Relaxed structures: C2/c Nb2O5(100) on P42/mnm SnO2(100)

3 cells of Nb2O5(100) on 5 of SnO2(100), with [010] along [010]; the film is strained by −2.4% and −3.7% in the plane and +2.4% along its normal. The learned potential PET-MAD placed the film on the substrate, for up to three pairs of terminations. DFT then relaxed up to 6 Å on each side of the interface, with the rest of the substrate held and the rest of the film rigid, and the same atoms of each slab alone.

The interface (36 Nb, 170 O and 40 Sn atoms), relaxed in r2SCAN+rVV10:
246
Lattice="0 4.7519 0 -16.0241 0 0 0 0 51.2" pbc="T T F"
O -12.82 1.725 6.831
O -9.615 1.725 6.831
O -6.41 1.725 6.831
O -3.206 1.725 6.831
O -0.001 1.725 6.831
Sn -14.423 2.321 7.865
Sn -11.218 2.321 7.865
Sn -8.013 2.321 7.865
Sn -4.808 2.321 7.865
Sn -1.603 2.321 7.865
O -12.819 3.425 8.725
O -9.614 3.425 8.725
O -6.41 3.425 8.725
O -3.205 3.425 8.725
O 0 3.425 8.725
O -14.423 0.973 9.382
O -11.218 0.973 9.382
O -8.013 0.973 9.382
O -4.809 0.973 9.382
O -1.604 0.973 9.382
Sn -12.821 0.005 10.267
Sn -9.616 0.005 10.267
Sn -6.411 0.005 10.267
Sn -3.206 0.005 10.267
Sn -0.001 0.005 10.267
O -14.423 3.822 11.175
O -11.218 3.822 11.175
O -8.013 3.822 11.175
O -4.809 3.822 11.175
O -1.604 3.822 11.175
O -12.819 1.451 11.726
O -9.614 1.451 11.726
O -6.41 1.451 11.726
O -3.205 1.451 11.726
O 0 1.451 11.726
Sn -14.422 2.376 12.639
Sn -11.217 2.376 12.639
Sn -8.012 2.376 12.639
Sn -4.807 2.376 12.639
Sn -1.602 2.376 12.639
O -12.819 3.3 13.563
O -9.614 3.3 13.563
O -6.41 3.3 13.563
O -3.205 3.3 13.563
O 0 3.3 13.563
O -14.422 0.923 14.091
O -11.217 0.923 14.091
O -8.012 0.923 14.091
O -4.807 0.923 14.091
O -1.602 0.923 14.091
Sn -12.819 0 15.015
Sn -9.614 0 15.015
Sn -6.41 0 15.015
Sn -3.205 0 15.015
Sn 0 0 15.015
O -14.422 3.828 15.939
O -11.217 3.828 15.939
O -8.012 3.828 15.939
O -4.807 3.828 15.939
O -1.602 3.828 15.939
O -12.819 1.452 16.468
O -9.614 1.452 16.468
O -6.41 1.452 16.468
O -3.205 1.452 16.468
O 0 1.452 16.468
Sn -14.422 2.376 17.391
Sn -11.217 2.376 17.391
Sn -8.012 2.376 17.391
Sn -4.807 2.376 17.391
Sn -1.602 2.376 17.391
O -12.819 3.3 18.315
O -9.614 3.3 18.315
O -6.41 3.3 18.315
O -3.205 3.3 18.315
O 0 3.3 18.315
O -14.422 0.923 18.844
O -11.217 0.923 18.844
O -8.012 0.923 18.844
O -4.807 0.923 18.844
O -1.602 0.923 18.844
Sn -12.819 0 19.767
Sn -9.614 0 19.767
Sn -6.41 0 19.767
Sn -3.205 0 19.767
Sn 0 0 19.767
O -4.804 3.812 20.649
O -14.418 3.836 20.711
O -11.229 3.83 20.693
O -8.015 3.817 20.651
O -1.591 3.819 20.674
O -9.627 1.429 21.241
O -6.41 1.439 21.195
O -3.191 1.435 21.211
O -12.823 1.469 21.247
O -16.01 1.435 21.267
Sn -8.004 2.373 22.09
Sn -4.804 2.368 22.1
Sn -1.606 2.373 22.129
Sn -14.404 2.396 22.192
Sn -11.23 2.399 22.171
O -6.403 3.329 22.945
O -9.586 3.334 22.975
O -3.214 3.329 22.968
O -0.017 3.311 23.07
O -12.817 3.349 23.163
O -7.955 0.948 23.583
O -1.646 0.921 23.624
O -11.202 0.99 23.648
O -4.817 0.959 23.566
O -14.413 1.024 23.718
Sn -9.526 0 24.423
Sn -6.396 4.7 24.459
Sn -3.251 4.709 24.488
Sn -0.065 4.746 24.499
Sn -12.77 0.046 24.67
O -1.804 3.482 25.325
O -7.912 3.554 25.279
O -4.838 3.808 25.364
O -11.002 3.862 25.445
O -14.531 4.07 25.585
O -6.393 1.063 26.24
O -9.253 1.197 26.17
O -3.496 1.158 26.213
O -0.764 0.931 26.273
O -12.116 1.038 26.436
O -14.52 1.683 26.895
Nb -7.673 2.405 26.989
Nb -1.988 2.365 26.995
Nb -4.818 0.001 27.311
Nb -10.389 0.005 27.359
O -6.188 3.413 27.524
Nb -15.334 0.084 27.551
O -3.397 3.636 27.579
Nb -12.922 2.221 27.743
O -0.55 3.339 27.668
O -8.87 3.795 27.665
O -11.341 3.214 27.854
O -13.81 3.915 28.033
O -7.923 1.69 28.828
O -2.427 1.668 28.871
O -5.132 0.749 29.037
O -10.636 0.819 29.051
O -15.853 0.81 29.204
O -13.176 1.378 29.36
O -15.144 3.236 30.44
O -4.419 3.213 30.363
O -9.738 3.275 30.406
O -7.079 3.845 30.379
O -1.806 3.871 30.392
O -12.402 3.78 30.472
Nb -2.911 2.229 30.61
Nb -8.243 2.261 30.629
Nb -5.574 0.047 30.79
Nb -10.941 0.069 30.818
Nb -0.32 0.034 30.868
Nb -13.667 2.324 30.946
O -9.15 0.818 31.608
O -3.802 0.795 31.613
O -6.502 1.539 31.606
O -14.526 0.784 31.737
O -11.83 1.516 31.736
O -1.176 1.565 31.656
O -13.54 3.178 32.763
O -8.198 3.178 32.763
O -2.857 3.178 32.763
O -10.872 3.923 32.76
O -5.53 3.923 32.76
O -0.189 3.923 32.76
Nb -11.755 2.446 33.637
Nb -6.414 2.446 33.637
Nb -1.072 2.446 33.637
Nb -14.417 4.681 33.628
Nb -9.075 4.681 33.628
Nb -3.734 4.681 33.628
O -12.924 0.866 34.018
O -7.583 0.866 34.018
O -2.241 0.866 34.018
O -15.602 1.48 34.009
O -10.261 1.48 34.009
O -4.919 1.48 34.009
O -12.158 3.103 35.377
O -6.817 3.103 35.377
O -1.475 3.103 35.377
O -14.818 4.005 35.372
O -9.476 4.005 35.372
O -4.135 4.005 35.372
O -11.389 0.869 36.738
O -6.047 0.869 36.738
O -0.706 0.869 36.738
O -14.065 1.487 36.727
O -8.723 1.487 36.727
O -3.382 1.487 36.727
Nb -12.575 2.423 37.116
Nb -7.233 2.423 37.116
Nb -1.892 2.423 37.116
Nb -15.235 4.66 37.11
Nb -9.894 4.66 37.11
Nb -4.553 4.66 37.11
O -10.773 3.176 37.984
O -5.432 3.176 37.984
O -0.09 3.176 37.984
O -13.449 3.923 37.984
O -8.108 3.923 37.984
O -2.766 3.923 37.984
O -15.137 0.802 39.075
O -9.796 0.802 39.075
O -4.455 0.802 39.075
O -12.469 1.548 39.072
O -7.128 1.548 39.072
O -1.786 1.548 39.072
Nb -13.346 0.052 39.939
Nb -8.005 0.052 39.939
Nb -2.663 0.052 39.939
Nb -16.014 2.297 39.933
Nb -10.672 2.297 39.933
Nb -5.331 2.297 39.933
O -14.515 3.229 40.33
O -9.173 3.229 40.33
O -3.832 3.229 40.33
O -11.845 3.872 40.325
O -6.503 3.872 40.325
O -1.162 3.872 40.325
O -13.778 0.715 41.68
O -8.437 0.715 41.68
O -3.095 0.715 41.68
O -11.113 1.637 41.673
O -5.772 1.637 41.673
O -0.43 1.637 41.673
Nb -13.923 0.136 43.468
Nb -8.582 0.136 43.468
Nb -3.24 0.136 43.468
Nb -11.258 2.227 43.459
Nb -5.916 2.227 43.459
Nb -0.575 2.227 43.459
O -12.897 3.294 43.458
O -7.556 3.294 43.458
O -2.214 3.294 43.458
O -15.562 3.796 43.457
O -10.221 3.796 43.457
O -4.879 3.796 43.457
O -12.443 0.941 44.34
O -7.101 0.941 44.34
O -1.76 0.941 44.34
O -15.12 1.395 44.337
O -9.778 1.395 44.337
O -4.437 1.395 44.337

The strained slab of C2/c Nb2O5(100) alone (36 Nb and 90 O atoms), relaxed in r2SCAN+rVV10:
126
Lattice="0 4.7519 0 -16.0241 0 0 0 0 32" pbc="T T F"
O -11.865 0.91 7.062
O -6.523 0.91 7.062
O -1.182 0.91 7.062
O -14.537 1.443 7.063
O -9.196 1.443 7.063
O -3.854 1.443 7.063
Nb -15.629 0.137 7.919
Nb -10.288 0.137 7.919
Nb -4.947 0.137 7.919
Nb -12.96 2.208 7.916
Nb -7.619 2.208 7.916
Nb -2.277 2.208 7.916
O -11.396 3.307 7.945
O -6.055 3.307 7.946
O -0.714 3.307 7.946
O -14.064 3.799 7.946
O -8.723 3.798 7.946
O -3.382 3.799 7.945
O -15.803 0.733 9.709
O -10.462 0.733 9.709
O -5.12 0.733 9.709
O -13.133 1.613 9.707
O -7.792 1.613 9.707
O -2.45 1.613 9.707
O -15.085 3.228 11.052
O -9.744 3.228 11.052
O -4.402 3.228 11.052
O -12.414 3.869 11.051
O -7.073 3.869 11.051
O -1.732 3.869 11.051
Nb -10.91 0.057 11.434
Nb -5.569 0.057 11.434
Nb -0.227 0.057 11.434
Nb -13.579 2.293 11.431
Nb -8.237 2.293 11.431
Nb -2.896 2.293 11.431
O -14.455 0.794 12.302
O -9.114 0.794 12.302
O -3.773 0.794 12.302
O -11.788 1.548 12.304
O -6.446 1.548 12.305
O -1.105 1.548 12.305
O -13.499 3.174 13.391
O -8.158 3.174 13.391
O -2.817 3.174 13.391
O -10.831 3.919 13.388
O -5.49 3.919 13.388
O -0.148 3.919 13.388
Nb -11.714 2.442 14.265
Nb -6.373 2.442 14.265
Nb -1.032 2.442 14.265
Nb -14.376 4.677 14.256
Nb -9.035 4.677 14.256
Nb -3.693 4.677 14.256
O -12.883 0.862 14.646
O -7.542 0.862 14.646
O -2.201 0.862 14.646
O -15.561 1.476 14.637
O -10.22 1.476 14.637
O -4.878 1.476 14.637
O -12.117 3.099 16.005
O -6.776 3.099 16.005
O -1.435 3.099 16.005
O -14.777 4 16
O -9.436 4 16
O -4.094 4 16
O -11.348 0.865 17.366
O -6.007 0.865 17.366
O -0.665 0.865 17.366
O -14.024 1.483 17.355
O -8.683 1.483 17.355
O -3.341 1.483 17.355
Nb -12.534 2.418 17.744
Nb -7.193 2.418 17.744
Nb -1.851 2.418 17.744
Nb -15.195 4.656 17.738
Nb -9.853 4.656 17.738
Nb -4.512 4.656 17.738
O -10.732 3.172 18.612
O -5.391 3.172 18.612
O -0.05 3.172 18.612
O -13.409 3.918 18.612
O -8.067 3.918 18.612
O -2.726 3.918 18.612
O -15.097 0.798 19.703
O -9.755 0.798 19.703
O -4.414 0.798 19.703
O -12.429 1.543 19.7
O -7.087 1.543 19.7
O -1.746 1.543 19.7
Nb -13.305 0.048 20.567
Nb -7.964 0.048 20.567
Nb -2.623 0.048 20.567
Nb -15.973 2.293 20.561
Nb -10.632 2.293 20.561
Nb -5.29 2.293 20.561
O -14.474 3.225 20.957
O -9.133 3.225 20.957
O -3.791 3.225 20.957
O -11.804 3.868 20.953
O -6.463 3.868 20.953
O -1.121 3.868 20.953
O -13.737 0.71 22.308
O -8.396 0.71 22.308
O -3.055 0.71 22.308
O -11.073 1.633 22.301
O -5.731 1.633 22.301
O -0.39 1.633 22.301
Nb -13.882 0.131 24.096
Nb -8.541 0.131 24.096
Nb -3.2 0.131 24.096
Nb -11.217 2.222 24.087
Nb -5.876 2.222 24.087
Nb -0.534 2.222 24.087
O -12.857 3.29 24.085
O -7.515 3.29 24.085
O -2.174 3.29 24.085
O -15.522 3.792 24.085
O -10.18 3.792 24.085
O -4.839 3.792 24.085
O -12.402 0.937 24.967
O -7.061 0.937 24.967
O -1.719 0.937 24.967
O -15.079 1.39 24.965
O -9.738 1.39 24.965
O -4.396 1.39 24.965
